Relaxed structures from a DFT study of these cases:
- an O vacancy with added 2 H near the interface of Al2O3 on Si(001)
- an O vacancy near the interface of Al2O3 on Si(001)

They can include metastable forms and reference structures, such as a clean host or a free molecule. Learned potentials proposed many of the starting structures, and made any amorphous part.

A periodic cell (Al54H6O92Si104, charge +2), relaxed in HSE06:
256
Lattice="10.8885 0 0 0 10.8885 0 0.0498 0.3116 31.9149" pbc="T T T"
O 4.069 7.119 0.093
Si 0.23 5.369 0.506
Si 6.028 10.421 0.512
Si 8.377 2.57 0.558
Si 2.595 3.256 0.611
Si 5.141 5.962 0.552
Si 7.767 8.781 0.639
Si 10.695 0.434 0.679
Si 3.074 8.281 0.683
Si 6.876 1.34 1.844
Si 1.425 6.988 1.788
Si 6.843 6.998 1.838
Si 1.444 1.606 1.885
Si 9.618 4.148 1.851
Si 9.511 9.703 1.893
Si 4.106 4.385 1.962
Si 4.33 9.691 1.994
Si 5.52 2.857 3.115
Si 8.255 5.602 3.124
Si 2.866 0.205 3.178
Si 0.061 8.326 3.154
Si 8.228 0.148 3.339
Si 0.051 2.867 3.307
Si 2.72 5.679 3.3
Si 5.568 8.282 3.359
Si 6.886 4.232 4.49
Si 9.593 6.966 4.532
Si 1.451 9.706 4.499
Si 4.178 1.561 4.563
Si 1.412 4.262 4.624
Si 4.135 6.973 4.648
Si 9.598 1.509 4.653
Si 6.91 9.654 4.683
Si 0.107 0.138 5.926
Si 5.522 0.18 5.937
Si 2.805 2.893 5.933
Si 8.22 2.906 5.927
Si 0.053 5.629 5.937
Si 5.531 5.572 5.905
Si 2.781 8.366 5.932
Si 8.281 8.294 5.974
Si 1.452 1.512 7.285
Si 6.883 1.533 7.299
Si 4.176 4.238 7.281
Si 9.591 4.255 7.282
Si 6.886 6.934 7.287
Si 1.436 6.984 7.288
Si 4.158 9.704 7.282
Si 9.646 9.676 7.295
Si 2.813 0.157 8.642
Si 8.271 0.159 8.627
Si 0.067 2.877 8.621
Si 5.517 2.89 8.648
Si 2.819 5.608 8.622
Si 8.252 5.597 8.649
Si 5.526 8.329 8.62
Si 0.098 8.335 8.66
Si 4.162 1.518 9.989
Si 9.613 1.516 10.012
Si 1.441 4.238 9.964
Si 6.901 4.233 9.992
Si 4.183 6.962 9.991
Si 9.609 6.979 9.987
Si 1.469 9.684 10.007
Si 6.905 9.684 9.977
Si 5.567 0.189 11.317
Si 2.77 2.851 11.325
Si 0.094 5.622 11.308
Si 5.588 5.627 11.336
Si 0.109 0.151 11.354
Si 8.224 2.865 11.365
Si 2.819 8.309 11.354
Si 8.252 8.32 11.354
Si 4.213 4.201 12.57
Si 9.594 4.287 12.637
Si 4.225 9.695 12.627
Si 1.442 6.943 12.712
Si 9.634 9.672 12.692
Si 1.43 1.506 12.752
Si 6.885 1.507 12.768
Si 6.936 6.965 12.765
Si 2.897 5.533 13.914
Si 10.869 2.93 14.007
Si 5.575 8.406 14.034
Si 2.879 10.99 14.016
Si 5.459 2.909 14.06
Si 8.316 5.579 14.128
Si 0.052 8.288 14.086
Si 8.31 11.022 14.075
Si 1.539 4.169 15.248
Si 4.186 6.959 15.236
Si 4.158 1.481 15.449
Si 6.846 4.257 15.43
Si 1.462 9.665 15.355
Si 9.503 1.639 15.461
Si 6.97 9.69 15.473
Si 9.648 6.941 15.584
Si 0.518 0.649 16.378
Si 6.023 0.625 16.606
Si 2.245 2.325 16.552
Si 0.537 5.725 16.622
Si 5.752 5.939 16.632
Si 2.707 8.111 16.607
Si 7.594 2.468 16.758
Si 8.044 8.117 16.938
O 1.614 6.925 17.343
O 6.867 7.001 17.276
H 0.243 0.334 17.818
H 5.032 5.372 17.792
O 3.636 8.688 17.768
O 0.431 4.958 18.083
O 5.921 0.342 18.211
O 2.229 2.535 18.229
O 7.539 2.631 18.446
O 8.667 8.667 18.353
H 9.534 0.591 18.48
H 10.018 7.514 19.042
Al 1.39 6.368 19.162
O 9.02 0.523 19.302
Al 7.106 1.008 19.317
Al 1.811 1.113 19.319
Al 0.997 3.752 19.294
O 1.727 10.305 19.338
Al 3.8 8.602 19.46
O 10.483 6.882 19.625
O 0.389 2.111 19.731
O 2.381 4.898 19.707
O 7.786 5.32 19.766
O 5.38 4.699 19.942
O 5.338 7.694 19.878
O 2.197 7.784 19.956
Al 8.652 9.428 19.959
Al 7.025 3.605 20.175
Al 6.282 6.22 20.17
O 5.992 1.988 20.363
Al 9.37 5.645 20.449
O 4.519 9.908 20.423
O 7.162 10.418 20.41
O 10.744 4.529 20.505
Al 1.116 9.169 20.464
O 3.003 1.387 20.588
Al 9.85 1.603 20.617
Al 4.661 0.753 20.701
Al 3.83 4.54 20.732
O 10.254 9.428 20.719
O 8.582 2.747 20.917
Al 6.099 9.021 20.929
O 7.858 8.184 21.049
O 4.098 3.207 21.913
O 6.207 6.441 21.918
O 10.468 0.78 22.007
O 6.8 3.938 22.091
O 3.444 5.686 22.071
Al 2.678 2.142 22.176
O 1.541 3.513 22.186
O 9.096 5.381 22.185
O 1.383 9.337 22.22
Al 10.724 4.398 22.3
O 5.071 0.82 22.405
Al 5.719 2.537 22.538
Al 10.504 9.925 22.556
O 6.086 9.22 22.736
Al 8.323 3.111 22.821
Al 8.153 8.332 22.833
Al 4.751 6.542 22.866
O 7.345 1.672 23.076
Al 2.281 4.838 23.096
O 0.763 5.721 23.12
O 9.96 8.229 23.141
Al 6.658 10.945 23.088
O 10.083 3.017 23.244
Al 7.199 5.491 23.172
O 1.933 1.084 23.328
O 3.955 7.998 23.309
O 8.313 10.112 23.265
Al 2.415 8.792 23.505
Al 0.196 1.567 23.665
O 7.643 7.101 23.982
O 5.47 5.557 24.106
Al 10.874 7.026 24.064
O 5.356 2.813 24.276
O 8.024 4.292 24.287
Al 4.937 9.243 24.326
O 10.596 10.773 24.27
O 2.964 4.102 24.501
O 3.21 9.921 24.606
O 1.425 7.907 24.663
O 5.827 10.799 24.719
Al 4.695 4.274 24.935
Al 8.989 10.427 24.902
Al 2.121 0.459 25.111
Al 5.062 1.39 25.245
O 0.914 1.987 25.396
O 10.205 6.123 25.396
O 3.388 1.573 25.6
Al 8.811 5.054 25.641
O 5.589 8.227 25.648
Al 7.297 7.648 25.685
O 8.48 8.989 25.743
Al 2.215 3.124 25.955
O 8.45 0.569 26.233
Al 1.875 8.37 26.36
O 1.398 10.178 26.44
O 1.737 4.892 26.545
O 7.634 6.061 26.472
O 5.772 1.973 26.746
O 4.42 4.416 26.666
O 9.81 4.248 26.897
O 3.333 7.379 26.896
Al 0.218 5.676 27.008
O 0.644 7.474 27.24
Al 7.29 1.34 27.284
Al 3.19 5.625 27.27
Al 8.141 9.719 27.412
Al 5.084 8.076 27.459
O 2.765 2.772 27.672
O 7.131 8.257 27.654
Al 4.617 2.85 27.818
Al 0.352 10.858 27.754
O 9.871 9.717 27.971
Al 9.625 2.989 28.07
O 7.919 2.636 28.241
Al 7.497 6.572 28.209
O 6.999 10.844 28.294
O 10.532 1.503 28.375
O 5.569 6.538 28.352
O 4.606 9.434 28.369
O 9.278 6.943 28.637
Al 10.53 8.131 28.552
O 0.452 5.339 28.83
O 4.351 1.345 28.943
O 1.733 10.967 28.925
Al 2.616 1.595 28.962
O 5.523 3.768 29.058
O 3.189 5.249 29.079
Al 5.367 10.736 29.174
O 7.886 5.193 29.303
Al 4.936 5.388 29.507
Al 7.204 3.62 29.582
O 9.9 3.536 29.737
Al 9.682 5.449 29.667
Al 1.69 4.509 29.753
O 0.556 8.583 29.883
O 1.573 2.699 29.957
Al 10.789 2.028 30.189
Al 1.397 9.944 30.361
O 5.709 10.861 30.871
O 0.371 0.399 31.039
O 5.561 5.555 31.082
O 7.526 3.166 31.19
O 10.218 6.064 31.202
H 8.236 8.72 31.172
H 3.476 2.993 31.437
O 2.636 9.62 31.465
O 1.578 4.694 31.65
O 9.767 1.957 31.877

A periodic cell (Al54H6O92Si104, charge +2), relaxed in HSE06:
256
Lattice="10.8885 0 0 0 10.8885 0 0.0498 0.3116 31.9149" pbc="T T T"
O 4.073 7.119 0.09
Si 0.234 5.375 0.508
Si 6.034 10.424 0.507
Si 8.382 2.575 0.556
Si 2.599 3.26 0.61
Si 5.145 5.964 0.551
Si 7.772 8.781 0.637
Si 10.701 0.44 0.675
Si 3.079 8.283 0.68
Si 6.882 1.342 1.841
Si 1.431 6.991 1.79
Si 6.848 7 1.838
Si 1.449 1.609 1.886
Si 9.623 4.15 1.851
Si 9.518 9.705 1.888
Si 4.112 4.386 1.961
Si 4.335 9.693 1.99
Si 5.525 2.856 3.114
Si 8.258 5.602 3.124
Si 2.87 0.205 3.177
Si 0.065 8.328 3.153
Si 8.233 0.148 3.336
Si 0.054 2.868 3.308
Si 2.725 5.679 3.301
Si 5.571 8.283 3.358
Si 6.891 4.229 4.491
Si 9.598 6.965 4.532
Si 1.456 9.705 4.5
Si 4.184 1.559 4.564
Si 1.417 4.262 4.626
Si 4.141 6.972 4.649
Si 9.603 1.507 4.654
Si 6.915 9.653 4.682
Si 0.112 0.135 5.927
Si 5.527 0.176 5.94
Si 2.81 2.89 5.933
Si 8.224 2.903 5.929
Si 0.056 5.628 5.94
Si 5.535 5.569 5.906
Si 2.784 8.363 5.934
Si 8.285 8.291 5.973
Si 1.458 1.508 7.286
Si 6.888 1.529 7.303
Si 4.181 4.233 7.282
Si 9.595 4.251 7.285
Si 6.891 6.929 7.288
Si 1.439 6.98 7.292
Si 4.163 9.699 7.285
Si 9.651 9.67 7.296
Si 2.818 0.152 8.645
Si 8.277 0.151 8.629
Si 0.072 2.871 8.622
Si 2.823 5.601 8.624
Si 5.53 8.32 8.623
Si 5.52 2.884 8.652
Si 8.254 5.593 8.653
Si 0.1 8.33 8.666
Si 4.168 1.509 9.994
Si 9.622 1.506 10.014
Si 1.446 4.23 9.966
Si 6.904 4.227 9.997
Si 4.187 6.952 9.995
Si 9.611 6.973 9.994
Si 1.473 9.68 10.012
Si 6.91 9.676 9.978
Si 5.574 0.178 11.322
Si 2.77 2.838 11.329
Si 0.098 5.611 11.311
Si 5.585 5.612 11.345
Si 0.119 0.148 11.367
Si 8.23 2.853 11.362
Si 2.823 8.302 11.353
Si 8.253 8.316 11.361
Si 4.209 4.179 12.581
Si 9.604 4.265 12.635
Si 4.225 9.687 12.63
Si 1.447 6.936 12.709
Si 9.638 9.669 12.698
Si 1.441 1.501 12.774
Si 6.897 1.496 12.77
Si 6.932 6.957 12.767
Si 2.888 5.518 13.916
Si 10.871 2.92 14.033
Si 5.563 8.393 14.04
Si 2.895 10.979 14.037
Si 8.325 0.137 14.09
Si 5.461 2.879 14.065
Si 8.319 5.559 14.107
Si 0.061 8.283 14.082
Si 4.169 6.938 15.24
Si 1.533 4.175 15.275
Si 6.847 4.243 15.407
Si 1.465 9.657 15.365
Si 4.19 1.449 15.488
Si 9.517 1.631 15.505
Si 6.974 9.677 15.462
Si 9.654 6.915 15.552
Si 0.54 0.638 16.416
Si 2.269 2.325 16.547
Si 5.755 5.92 16.614
Si 2.686 8.084 16.616
Si 6.072 0.593 16.66
Si 0.518 5.733 16.657
Si 7.588 2.484 16.768
Si 8.053 8.087 16.881
O 6.876 6.98 17.249
O 1.569 6.94 17.388
O 3.666 8.659 17.738
H 5.054 5.347 17.782
H 0.304 0.317 17.861
O 0.358 4.991 18.134
O 2.267 2.569 18.224
O 6.043 0.27 18.272
O 8.672 8.677 18.275
O 7.453 2.729 18.44
H 9.259 10.865 18.771
Al 1.264 6.402 19.241
O 8.912 0.669 19.341
Al 1.855 1.117 19.282
Al 7.127 1.117 19.348
Al 1.005 3.733 19.272
O 1.962 10.294 19.334
Al 3.802 8.663 19.428
O 0.423 2.075 19.692
O 2.316 4.925 19.745
O 7.744 5.328 19.765
O 10.351 6.858 19.799
O 5.317 4.733 19.942
O 5.36 7.732 19.851
Al 9.307 8.316 19.85
O 2.211 7.787 19.966
Al 6.238 6.226 20.149
Al 6.953 3.64 20.16
O 5.921 2.048 20.339
Al 9.362 5.472 20.433
O 4.584 9.938 20.411
O 10.726 4.382 20.524
Al 1.27 9.228 20.485
O 2.995 1.427 20.596
Al 9.855 1.632 20.564
O 10.408 9.428 20.617
Al 4.642 0.789 20.709
Al 3.775 4.571 20.742
O 7.045 10.661 20.793
O 8.536 2.749 20.883
Al 6.13 9.014 20.915
H 7.976 10.458 20.914
O 7.93 8.247 21.005
O 4.073 3.253 21.934
O 6.219 6.493 21.897
O 10.471 0.783 21.958
O 6.765 3.973 22.076
O 3.427 5.727 22.084
Al 2.686 2.149 22.198
O 9.074 5.282 22.179
O 1.43 9.388 22.242
O 1.536 3.508 22.25
Al 10.735 4.361 22.326
O 5.013 0.863 22.419
Al 5.693 2.578 22.548
Al 10.532 9.944 22.521
O 6.143 9.175 22.734
Al 8.309 3.147 22.788
Al 8.123 8.38 22.842
Al 4.755 6.575 22.851
Al 6.647 10.973 22.996
O 7.314 1.712 23.051
Al 2.278 4.862 23.116
O 0.745 5.728 23.11
O 9.959 8.248 23.079
Al 7.194 5.505 23.165
O 8.322 10.158 23.228
O 1.935 1.072 23.33
O 10.059 2.99 23.251
O 3.973 8.038 23.298
Al 2.433 8.814 23.531
Al 0.2 1.566 23.653
Al 10.862 7.047 24.043
O 7.671 7.108 23.972
O 5.473 5.59 24.09
O 10.592 10.782 24.244
O 5.357 2.851 24.285
O 8.004 4.303 24.287
Al 4.96 9.258 24.334
O 2.974 4.14 24.518
O 3.226 9.922 24.648
O 1.418 7.92 24.653
O 5.842 10.817 24.669
Al 4.706 4.312 24.942
Al 8.977 10.467 24.873
Al 2.132 0.474 25.118
Al 5.078 1.405 25.224
O 0.924 1.998 25.39
O 10.2 6.143 25.382
O 3.401 1.591 25.584
Al 8.809 5.064 25.63
O 5.602 8.234 25.645
Al 7.312 7.66 25.682
O 8.477 9.019 25.707
Al 2.222 3.138 25.951
O 8.454 0.591 26.222
Al 1.879 8.387 26.354
O 1.394 10.193 26.434
O 1.735 4.905 26.547
O 7.637 6.072 26.468
O 5.778 1.982 26.735
O 4.433 4.446 26.673
O 9.814 4.264 26.889
O 3.337 7.392 26.89
Al 0.216 5.693 27.002
O 0.647 7.489 27.229
Al 7.297 1.36 27.278
Al 3.187 5.639 27.271
Al 8.148 9.742 27.389
Al 5.09 8.087 27.453
O 7.152 8.271 27.635
O 2.779 2.785 27.661
Al 4.629 2.864 27.81
Al 0.355 10.873 27.752
O 9.873 9.731 27.954
Al 9.632 3.007 28.067
O 7.925 2.655 28.237
Al 7.506 6.587 28.206
O 7.008 10.859 28.283
O 10.534 1.517 28.372
O 5.582 6.561 28.357
O 4.618 9.45 28.358
Al 10.533 8.148 28.541
O 9.286 6.955 28.631
O 0.457 5.355 28.826
O 4.362 1.359 28.938
O 1.741 10.984 28.918
Al 2.627 1.611 28.956
O 5.532 3.783 29.051
O 3.194 5.266 29.079
Al 5.378 10.75 29.167
O 7.894 5.208 29.302
Al 4.943 5.403 29.503
Al 7.211 3.636 29.581
O 9.908 3.551 29.734
Al 9.689 5.464 29.667
Al 1.693 4.525 29.753
O 1.579 2.715 29.946
O 0.561 8.605 29.866
Al 10.797 2.041 30.185
Al 1.408 9.959 30.355
O 5.718 10.866 30.865
O 0.383 0.413 31.034
O 5.567 5.559 31.08
O 7.534 3.174 31.187
O 10.227 6.077 31.202
H 8.24 8.718 31.17
H 3.477 2.995 31.436
O 2.641 9.62 31.459
O 1.583 4.7 31.65
O 9.773 1.963 31.872

A periodic cell (Al54H6O92Si104), relaxed in HSE06:
256
Lattice="10.8885 0 0 0 10.8885 0 0.0498 0.3116 31.9149" pbc="T T T"
O 1.411 4.23 0.08
O 4.01 7.096 0.132
Si 0.205 5.288 0.539
Si 5.09 5.932 0.545
Si 5.993 10.419 0.517
Si 8.36 2.579 0.561
Si 10.68 0.456 0.689
Si 2.534 3.187 0.714
Si 3.016 8.248 0.742
Si 7.724 8.767 0.671
Si 6.853 1.337 1.847
Si 1.357 6.955 1.819
Si 9.539 4.169 1.892
Si 6.784 6.98 1.858
Si 9.482 9.71 1.897
Si 1.411 1.554 1.978
Si 4.09 4.343 1.982
Si 4.293 9.679 2.013
Si 2.827 0.161 3.241
Si 5.503 2.845 3.151
Si 8.184 5.599 3.173
Si 0.02 8.323 3.18
Si 10.877 2.864 3.332
Si 2.694 5.661 3.313
Si 8.194 0.147 3.355
Si 5.527 8.276 3.384
Si 6.839 4.225 4.546
Si 4.142 1.549 4.596
Si 1.369 4.255 4.644
Si 9.542 6.969 4.562
Si 1.405 9.682 4.554
Si 9.55 1.511 4.689
Si 4.089 6.965 4.675
Si 6.869 9.652 4.708
Si 5.479 5.572 5.947
Si 0.061 0.137 5.962
Si 5.479 0.172 5.979
Si 2.759 2.886 5.962
Si 8.18 2.906 5.977
Si 0.009 5.627 5.965
Si 2.737 8.349 5.978
Si 8.234 8.296 6.011
Si 1.404 1.512 7.326
Si 6.835 1.535 7.34
Si 4.121 4.238 7.317
Si 9.551 4.26 7.331
Si 6.836 6.935 7.329
Si 1.387 6.979 7.329
Si 4.106 9.7 7.331
Si 9.597 9.681 7.334
Si 2.754 0.157 8.695
Si 8.225 0.168 8.667
Si 0.027 2.88 8.674
Si 5.468 2.896 8.685
Si 2.768 5.608 8.663
Si 8.202 5.604 8.701
Si 0.05 8.338 8.697
Si 5.475 8.325 8.672
Si 4.112 1.529 10.026
Si 6.843 4.238 10.045
Si 1.399 4.252 10.015
Si 4.126 6.956 10.043
Si 9.565 6.994 10.035
Si 6.86 9.695 10.013
Si 9.558 1.525 10.063
Si 1.396 9.69 10.067
Si 5.52 0.2 11.348
Si 0.028 0.158 11.428
Si 2.741 2.876 11.371
Si 8.171 2.877 11.423
Si 0.042 5.628 11.358
Si 5.531 5.627 11.403
Si 2.751 8.303 11.398
Si 8.214 8.353 11.398
Si 4.17 9.702 12.637
Si 4.169 4.202 12.673
Si 9.534 4.309 12.696
Si 1.374 1.547 12.767
Si 6.828 1.509 12.823
Si 1.374 6.95 12.774
Si 6.904 6.992 12.787
Si 9.542 9.698 12.807
Si 2.82 5.534 13.989
Si 5.523 8.416 14.039
Si 2.813 11.012 13.988
Si 10.821 2.946 14.053
Si 8.181 0.154 14.216
Si 5.444 2.891 14.158
Si 8.272 5.636 14.178
Si 10.866 8.293 14.16
Si 4.149 6.993 15.236
Si 1.434 4.205 15.341
Si 1.427 9.709 15.332
Si 4.054 1.466 15.467
Si 9.463 1.658 15.524
Si 6.839 4.279 15.48
Si 6.819 9.656 15.593
Si 9.598 6.954 15.698
Si 0.455 0.628 16.412
H 6.777 1.52 16.503
Si 2.152 2.297 16.535
Si 5.681 5.944 16.637
Si 2.689 8.186 16.577
Si 5.72 0.488 16.798
Si 0.556 5.829 16.76
Si 8.275 3.182 16.984
Si 7.95 8.124 17.021
O 1.585 7.071 17.115
H 9.322 4.189 17.307
O 6.794 6.971 17.335
H 0.219 0.307 17.85
H 4.91 5.355 17.752
O 3.607 8.772 17.754
O 2.215 2.403 18.196
O 0.571 5.08 18.228
O 8.452 8.801 18.396
O 5.695 0.558 18.468
O 7.622 2.795 18.483
Al 1.802 0.911 19.343
Al 7.223 1.151 19.315
Al 1.178 3.638 19.281
O 1.652 10.083 19.404
O 8.894 0.593 19.474
Al 3.649 8.544 19.46
O 2.595 4.693 19.661
O 0.472 2.052 19.767
O 7.897 5.577 19.79
Al 1.223 6.082 19.752
O 5.314 7.673 19.793
O 5.542 4.668 19.88
Al 8.64 9.681 19.931
O 2.259 7.559 20
Al 6.274 6.245 20.067
O 10.703 7.204 20.072
Al 7.277 3.76 20.187
Al 4.878 0.615 20.386
O 3.184 1.273 20.396
Al 0.866 8.804 20.374
O 6.226 2.086 20.452
O 4.419 9.785 20.464
O 6.974 10.369 20.458
Al 9.883 1.577 20.592
O 0.332 4.674 20.578
Al 9.099 6.635 20.614
Al 3.99 4.447 20.654
O 10.181 9.647 20.803
Al 5.972 8.951 20.916
O 8.825 2.959 20.955
O 8.068 8.123 21.027
O 4.218 3.158 21.824
O 6.198 6.489 21.84
O 3.464 5.561 22.022
O 10.561 0.922 22.088
Al 3.057 1.818 22.102
O 6.917 3.996 22.073
O 9.089 5.703 22.149
O 1.379 9.172 22.127
O 5.06 0.796 22.22
Al 10.517 4.63 22.154
Al 5.834 2.498 22.328
O 1.708 3.081 22.372
Al 10.661 10.012 22.546
O 6.187 9.159 22.711
Al 8.389 3.09 22.824
Al 4.731 6.488 22.784
Al 8.217 8.412 22.848
O 7.387 1.655 22.973
Al 2.278 4.631 22.977
Al 6.684 10.922 22.992
Al 7.247 5.548 23.101
O 0.818 5.638 23.068
O 10.003 8.25 23.144
O 2.156 0.83 23.246
O 10.143 3.236 23.194
O 4.008 7.987 23.231
Al 0.564 1.936 23.329
O 8.359 10.167 23.305
Al 2.436 8.751 23.422
O 7.674 7.137 23.946
O 5.518 5.563 24.039
Al 0.055 7.006 23.973
O 5.354 2.735 24.136
O 8.06 4.327 24.237
Al 4.97 9.181 24.298
O 10.833 10.637 24.292
O 3.023 4.167 24.488
O 1.493 7.829 24.602
O 5.771 10.788 24.596
O 3.188 9.743 24.728
Al 4.779 4.224 24.795
Al 9.192 10.401 24.873
Al 2.015 0.394 25.012
Al 5.031 1.362 25.16
O 1.006 2.092 25.158
O 10.292 6.123 25.35
O 3.365 1.519 25.625
Al 8.894 5.044 25.574
Al 7.401 7.653 25.634
O 5.708 8.253 25.638
O 8.59 8.978 25.736
Al 2.318 3.101 25.825
O 8.552 0.535 26.205
Al 2.012 8.437 26.225
O 7.732 6.067 26.423
O 1.434 10.212 26.469
O 5.82 1.93 26.645
O 4.529 4.335 26.553
O 1.859 4.852 26.646
O 9.876 4.196 26.797
O 3.473 7.417 26.776
Al 0.283 5.73 26.932
Al 3.419 5.688 27.101
Al 7.345 1.315 27.189
O 0.806 7.502 27.195
Al 5.205 8.091 27.425
Al 8.23 9.717 27.375
O 2.76 2.824 27.705
Al 4.73 2.844 27.747
O 7.232 8.254 27.674
Al 0.406 10.827 27.78
Al 9.662 2.956 27.983
O 9.933 9.697 27.984
O 7.953 2.622 28.155
Al 7.613 6.556 28.153
O 7.063 10.848 28.25
O 10.619 1.505 28.322
O 5.65 6.507 28.259
O 4.696 9.408 28.38
O 9.431 6.867 28.524
Al 10.642 8.107 28.497
O 0.495 5.212 28.691
O 4.421 1.333 28.844
Al 1.899 4.175 28.77
O 3.326 5.238 28.865
Al 2.693 1.52 28.964
O 5.615 3.752 29.005
O 1.788 10.923 28.965
Al 5.455 10.727 29.146
O 7.961 5.201 29.278
Al 5.01 5.378 29.438
Al 7.309 3.609 29.534
Al 9.805 5.391 29.62
O 9.876 3.489 29.67
O 1.632 2.704 29.849
O 0.557 8.575 29.896
Al 10.852 2.075 30.172
Al 1.381 9.933 30.405
O 5.71 10.881 30.861
O 0.381 0.44 31.042
O 5.526 5.584 31.048
O 7.538 3.16 31.165
O 10.27 5.991 31.173
H 8.195 8.701 31.204
H 3.372 2.866 31.538
O 2.587 9.614 31.54
O 9.783 2.001 31.896
